Relaxed structures from a DFT study of these cases:
- Hf in place of one W atom in the top plane of the W(110) surface
- Hf in place of one W atom 2.2 Å below the W(110) surface
- Hf in place of one W atom 4.4 Å below the W(110) surface

They can include metastable forms, forms that only their symmetry keeps from distorting, and reference structures, such as a clean host or a free molecule. Many lattices were held, and may come from another functional. Learned potentials proposed many of the starting structures, and made any amorphous part.

A slab (1 Hf and 47 W atoms), relaxed in rev-vdW-DF2 with the first 16 atoms held:
48
Lattice="7.7703 0 0 -2.5901 7.3259 0 0 0 24.7" pbc="T T F"
W 0 0 5.5
W 2.59 0.916 5.5
W 5.18 1.831 5.5
W 0 2.747 5.5
W 2.59 3.663 5.5
W 5.18 4.579 5.5
W 0 5.494 5.5
W 2.59 6.41 5.5
W 3.885 0 7.743
W 6.475 0.916 7.743
W 1.295 1.831 7.743
W 3.885 2.747 7.743
W -1.295 3.663 7.743
W 1.295 4.579 7.743
W 3.885 5.494 7.743
W -1.295 6.41 7.743
W 0.001 -0.001 9.99
W 2.59 0.916 9.989
W 5.18 1.831 9.984
W 0 2.747 9.995
W 2.59 3.663 9.984
W 5.18 4.578 9.989
W -0.001 5.495 9.99
W 2.59 6.41 9.995
W 3.885 0.002 12.224
W 6.479 0.913 12.231
W 1.298 1.832 12.224
W 3.885 2.747 12.232
W 6.473 3.662 12.224
W 1.291 4.581 12.231
W 3.885 5.492 12.224
W -1.295 6.41 12.224
W 7.768 0.001 14.474
W 2.58 0.901 14.498
W 5.174 1.836 14.462
W 0 2.747 14.472
W 2.596 3.659 14.462
W 5.191 4.593 14.498
W 0.002 5.493 14.474
W 2.59 6.41 14.472
W 3.953 0.029 16.638
W 6.491 0.905 16.635
W 1.3 1.905 16.638
W 6.471 3.589 16.638
W 1.28 4.589 16.635
W 3.817 5.465 16.638
W 3.885 2.747 16.66
Hf -1.295 6.41 16.931

A slab (1 Hf and 47 W atoms), relaxed in rev-vdW-DF2 with the first 16 atoms held:
48
Lattice="7.7703 0 0 -2.5901 7.3259 0 0 0 24.7" pbc="T T F"
W 0 0 5.5
W 2.59 0.916 5.5
W 5.18 1.831 5.5
W 0 2.747 5.5
W 2.59 3.663 5.5
W 5.18 4.579 5.5
W 0 5.494 5.5
W 2.59 6.41 5.5
W 3.885 0 7.743
W 6.475 0.916 7.743
W 1.295 1.831 7.743
W 3.885 2.747 7.743
W -1.295 3.663 7.743
W 1.295 4.579 7.743
W 3.885 5.494 7.743
W -1.295 6.41 7.743
W 0.001 0.002 9.988
W 2.59 0.916 9.987
W 5.179 1.829 9.988
W -0.001 2.747 9.995
W 2.588 3.661 9.988
W 5.18 4.578 9.986
W 0.002 5.496 9.988
W 2.591 6.409 9.995
W 3.881 0.003 12.225
W 6.475 0.915 12.231
W 1.299 1.828 12.225
W 3.881 2.741 12.228
W -1.28 3.652 12.207
W 1.295 4.578 12.231
W 3.87 5.505 12.207
W -1.291 6.415 12.228
W 0.006 0.033 14.493
W 2.59 0.915 14.496
W 5.174 1.797 14.493
W 0.008 2.74 14.502
W 2.56 3.645 14.493
Hf 5.18 4.578 14.486
W 0.029 5.511 14.493
W 2.581 6.416 14.502
W 3.876 0.005 16.692
W 6.475 0.915 16.671
W 1.303 1.825 16.692
W 3.885 2.747 16.663
W -1.253 3.632 16.712
W 1.295 4.578 16.671
W 3.842 5.524 16.711
W -1.296 6.409 16.662

A slab (1 Hf and 47 W atoms), relaxed in rev-vdW-DF2 with the first 16 atoms held:
48
Lattice="7.7703 0 0 -2.5901 7.3259 0 0 0 24.7" pbc="T T F"
W 0 0 5.5
W 2.59 0.916 5.5
W 5.18 1.831 5.5
W 0 2.747 5.5
W 2.59 3.663 5.5
W 5.18 4.579 5.5
W 0 5.494 5.5
W 2.59 6.41 5.5
W 3.885 0 7.743
W 6.475 0.916 7.743
W 1.295 1.831 7.743
W 3.885 2.747 7.743
W -1.295 3.663 7.743
W 1.295 4.579 7.743
W 3.885 5.494 7.743
W -1.295 6.41 7.743
W 7.751 0.013 9.968
W 2.59 0.915 9.997
W 5.174 1.835 9.987
W 0 2.747 9.994
W 2.595 3.659 9.987
W 5.18 4.579 9.997
W 0.019 5.481 9.968
W 2.59 6.41 9.994
W 3.916 0.016 12.24
W 6.467 0.92 12.242
W 1.3 1.866 12.24
W 3.884 2.746 12.241
W 6.469 3.627 12.24
W 1.302 4.572 12.242
W 3.853 5.476 12.24
Hf -1.296 6.409 12.243
W 7.754 0.009 14.53
W 2.593 0.919 14.504
W 5.175 1.833 14.51
W -0.001 2.745 14.506
W 2.594 3.658 14.51
W 5.176 4.572 14.504
W 0.015 5.481 14.53
W 2.589 6.409 14.506
W 6.48 0.909 16.67
W 1.294 1.83 16.677
W 3.884 2.745 16.675
W 6.474 3.659 16.677
W 1.288 4.58 16.67
W 3.883 5.491 16.677
W -1.296 6.407 16.681
W 1.295 7.324 16.677
